Relaxed structures from a DFT study of B on Si's site next to P on Si's site in SiO2 (P3221)

They can include metastable forms and reference structures, such as a clean host or a free molecule. Learned potentials proposed many of the starting structures, and made any amorphous part.

A periodic cell (BO96PSi46, charge +1, net moment 1 μB), relaxed in HSEsol:
144
Lattice="-12.3311 4.2716 0 -2.4662 -12.8149 0 7.3987 4.2716 10.8366" pbc="T T T"
Si -6.09 -10.574 0.002
Si -3.592 -6.382 0.02
Si -8.648 -6.298 0.01
Si -6.069 -2.041 0.014
Si -8.552 2.25 0.018
B -13.523 -6.42 0.121
O -4.638 -10.348 0.647
O -12.045 2.486 0.634
O -12.156 -6.165 0.699
O -9.593 -1.726 0.658
O -4.652 -1.724 0.693
O -7.128 2.539 0.7
O -7.277 -6.07 0.782
O -2.233 -5.986 0.766
O -2.113 -10.957 1.121
O -9.783 -6.754 1.136
O -4.748 -6.769 1.062
O -12.071 -2.453 1.127
O -7.131 -2.504 1.135
O -2.181 -2.505 1.136
O -9.584 1.75 1.143
O -4.66 1.757 1.136
Si -3.57 -10.779 1.772
P -11.152 -6.498 1.767
Si -6.136 -6.539 1.824
Si -1.158 -6.489 1.846
Si -8.571 -2.242 1.786
Si -3.612 -2.232 1.808
Si -11.025 2.036 1.79
Si -6.091 2.008 1.819
O -9.12 -3.628 2.411
O -6.586 -7.918 2.507
O -1.642 -7.872 2.498
O -11.501 -7.774 2.529
O -4.136 -3.607 2.45
O 0.791 -3.56 2.525
O -6.631 0.641 2.467
O -1.576 0.662 2.473
O -11.035 -5.351 2.78
O -3.518 -9.637 2.909
O -5.986 -5.4 2.943
O -3.483 -1.101 2.938
O 1.44 -1.041 2.868
O -1.039 -5.379 2.994
O -8.48 -1.148 2.959
O -5.981 3.122 2.974
Si -10.049 -4.253 3.549
Si -7.518 -8.569 3.644
Si -2.605 -8.524 3.614
Si -5.059 -4.26 3.591
Si -7.556 -0.008 3.613
Si -2.551 0.03 3.59
Si -0.131 -4.239 3.653
Si -10.002 4.291 3.654
O -10.985 -3.155 4.237
O -6.012 -3.14 4.235
O -3.502 1.157 4.227
O -8.466 -7.445 4.289
O -3.545 -7.407 4.287
O -1.105 -3.151 4.314
O -8.497 1.11 4.281
O 1.413 1.142 4.311
O -9.177 -4.994 4.658
O -4.124 -4.889 4.737
O -9.038 3.61 4.734
O -1.685 -9.181 4.76
O 0.821 -4.9 4.771
O -6.636 -0.651 4.765
O -1.672 -0.625 4.769
O -4.138 3.621 4.805
Si -8.593 -6.298 5.405
Si -3.644 -6.262 5.417
Si 1.287 -6.298 5.403
Si -6.115 -2.032 5.392
Si -1.202 -2.005 5.437
Si -8.576 2.225 5.435
Si -3.622 2.23 5.417
Si 1.3 2.286 5.448
O -7.171 -5.965 6.075
O -2.21 -6.03 6.101
O -9.59 -1.831 6.057
O -4.68 -1.775 6.059
O 0.251 -1.776 6.074
O -7.145 2.417 6.134
O -2.187 2.464 6.092
O 2.753 2.542 6.078
O 0.26 -6.77 6.542
O -7.123 -2.561 6.532
O -4.655 1.705 6.536
O -4.697 -6.69 6.556
O -2.223 -2.471 6.594
O 2.703 -2.492 6.566
O 0.294 1.798 6.597
O -7.137 6.046 6.559
Si -1.174 -6.528 7.224
Si -6.138 -6.444 7.217
Si -8.564 -2.32 7.193
Si 1.257 -2.251 7.227
Si -3.667 -2.184 7.231
Si -6.071 1.967 7.246
Si -1.158 2.031 7.244
Si 3.755 2.02 7.228
O 3.225 0.637 7.841
O -1.664 -7.909 7.876
O 3.246 -7.948 7.867
O 0.745 -3.603 7.926
O -1.622 0.664 7.945
O -4.166 4.998 7.883
O -4.206 -3.491 7.999
O -6.529 0.598 7.972
O 3.909 -5.464 8.342
O -3.586 -1.013 8.321
O -5.95 3.129 8.35
O -1.079 -5.413 8.383
O -6.042 -5.304 8.366
O 1.332 -1.108 8.351
O 3.849 3.117 8.398
O -1.103 3.184 8.36
Si 2.318 -8.559 9.036
Si 2.358 -0.059 9
Si -2.628 0.051 9.032
Si -5.074 4.301 9.013
Si -0.123 4.267 9.024
Si -0.162 -4.287 9.063
Si -5.096 -4.235 9.09
Si -7.421 -0.175 9.052
O 1.395 -7.414 9.677
O -3.544 1.185 9.693
O -6.04 5.399 9.675
O -1.019 5.414 9.706
O -1.131 -3.198 9.766
O 1.497 1.032 9.795
O -6.068 -3.166 9.916
O 4.095 -3.424 9.96
O -6.392 -1.027 10.05
O 3.359 -0.857 9.971
O 0.808 3.565 10.128
O -4.173 -4.915 10.211
O 0.792 -4.922 10.19
O -1.77 -0.671 10.194
O 5.727 3.633 10.179
O -4.132 3.689 10.168
Si -3.638 2.317 10.833
Si 6.229 2.251 10.824

A periodic cell (BO96PSi46), relaxed in HSEsol:
144
Lattice="-12.3311 4.2716 0 -2.4662 -12.8149 0 7.3987 4.2716 10.8366" pbc="T T T"
Si -6.099 -10.554 0.01
Si -8.627 -6.288 0.01
Si -3.63 -6.31 0.01
B -13.545 -5.912 0.371
O -7.145 2.543 0.648
O -4.657 -10.326 0.666
O -7.211 -6.073 0.733
O -2.215 -6.032 0.718
O -12.224 -5.922 0.733
O -9.581 -1.788 0.654
O -4.663 -1.749 0.653
O -12.087 2.502 0.684
O -2.114 -10.887 1.137
O -4.703 -6.77 1.116
O -9.747 -6.719 1.074
O -2.21 -2.553 1.1
O -12.056 -2.49 1.127
O -7.117 -2.509 1.132
O -9.615 1.839 1.087
O -4.681 1.802 1.143
Si -3.576 -10.754 1.779
Si -11.158 -6.458 1.802
Si -6.124 -6.535 1.821
Si -1.152 -6.525 1.818
Si -8.558 -2.267 1.799
Si -3.628 -2.244 1.78
Si -11.041 2.032 1.806
Si -6.122 2.052 1.8
O -11.59 -7.853 2.477
O -6.59 -7.908 2.51
O -1.629 -7.909 2.478
O -9.07 -3.632 2.468
O -4.155 -3.596 2.465
O -11.506 0.642 2.465
O -6.634 0.68 2.46
O -1.567 0.671 2.461
O -3.553 -9.627 2.935
O -8.456 -1.134 2.937
O -3.477 -1.089 2.885
O -6.035 3.18 2.944
O -10.963 -5.364 2.975
O -5.995 -5.4 2.953
O -1.033 -5.406 2.967
O 1.404 -1.139 2.97
Si -7.545 -8.543 3.635
Si -2.586 -8.54 3.605
Si -9.999 -4.259 3.625
Si -5.071 -4.261 3.602
Si -0.107 -4.267 3.614
Si -7.536 -0.002 3.606
Si -2.544 0.025 3.567
Si -9.998 4.266 3.63
O -3.495 1.143 4.223
O -8.444 -7.402 4.314
O -3.489 -7.382 4.252
O -10.882 -3.107 4.31
O -6.015 -3.15 4.268
O -1.053 -3.138 4.255
O -8.484 1.099 4.284
O 1.387 1.084 4.332
O -4.125 -4.891 4.745
O -6.59 -0.65 4.739
O -1.678 -0.648 4.745
O -9.029 3.607 4.74
O -1.68 -9.21 4.752
O -9.058 -4.909 4.758
O 0.814 -4.891 4.776
O -4.18 3.599 4.783
Si -8.555 -6.266 5.445
Si -3.6 -6.261 5.393
Si -6.127 -2.032 5.416
Si -1.183 -2.023 5.406
Si -8.572 2.226 5.429
Si -3.637 2.223 5.405
Si 1.295 2.245 5.437
Si 1.32 -6.256 5.455
O -7.122 -6 6.136
O -2.181 -6.005 6.092
O -4.701 -1.822 6.126
O 0.234 -1.764 6.107
O -7.142 2.4 6.137
O -2.205 2.5 6.078
O 2.737 2.504 6.092
O -9.604 -1.709 6.174
O -4.638 -6.774 6.513
O -7.166 -2.527 6.529
O -2.228 -2.538 6.523
O 2.698 -2.505 6.543
O -4.658 1.687 6.529
O 0.271 -6.761 6.566
O 0.268 1.786 6.586
O -7.12 6.069 6.58
Si -6.05 -6.521 7.208
Si -1.167 -6.519 7.232
Si -3.641 -2.28 7.233
Si 1.273 -2.255 7.23
Si -1.185 2.019 7.223
Si 3.762 2.023 7.234
Si -8.558 -2.252 7.275
Si -6.072 1.949 7.254
O -1.692 -7.899 7.867
O 3.235 -7.904 7.896
O -4.101 -3.707 7.903
O 0.759 -3.619 7.9
O -1.701 0.643 7.866
O 3.265 0.64 7.881
O -4.083 4.951 7.911
O -6.515 0.604 8.009
O -5.939 3.145 8.325
O -5.858 -5.388 8.367
O -1.078 -5.412 8.396
O 3.953 -5.442 8.444
O -3.515 -1.172 8.378
O 1.391 -1.126 8.369
O 3.836 3.146 8.383
O -1.102 3.151 8.365
Si 2.309 -8.544 9.043
P -5.065 -4.225 9.02
Si -2.608 -0.011 9.022
Si 2.341 -0.012 9.025
Si -5.036 4.271 9.019
Si -0.148 4.267 9.013
Si -0.152 -4.272 9.052
Si -7.446 -0.068 9.151
O -5.933 -3.204 9.583
O 1.378 -7.419 9.71
O -1.1 -3.163 9.722
O 3.918 -3.194 9.746
O -3.542 1.114 9.684
O 1.415 1.114 9.697
O -5.975 5.396 9.671
O -1.07 5.409 9.673
O -4.118 -4.894 10.06
O 3.279 -0.677 10.147
O -1.645 -0.632 10.147
O 0.799 -4.908 10.18
O -4.113 3.624 10.163
O 0.777 3.615 10.154
O 5.704 3.61 10.176
O -6.555 -0.675 10.328
Si -3.624 2.245 10.825
Si 6.224 2.24 10.824
Si 1.301 2.252 10.825
Si -1.168 6.546 10.797
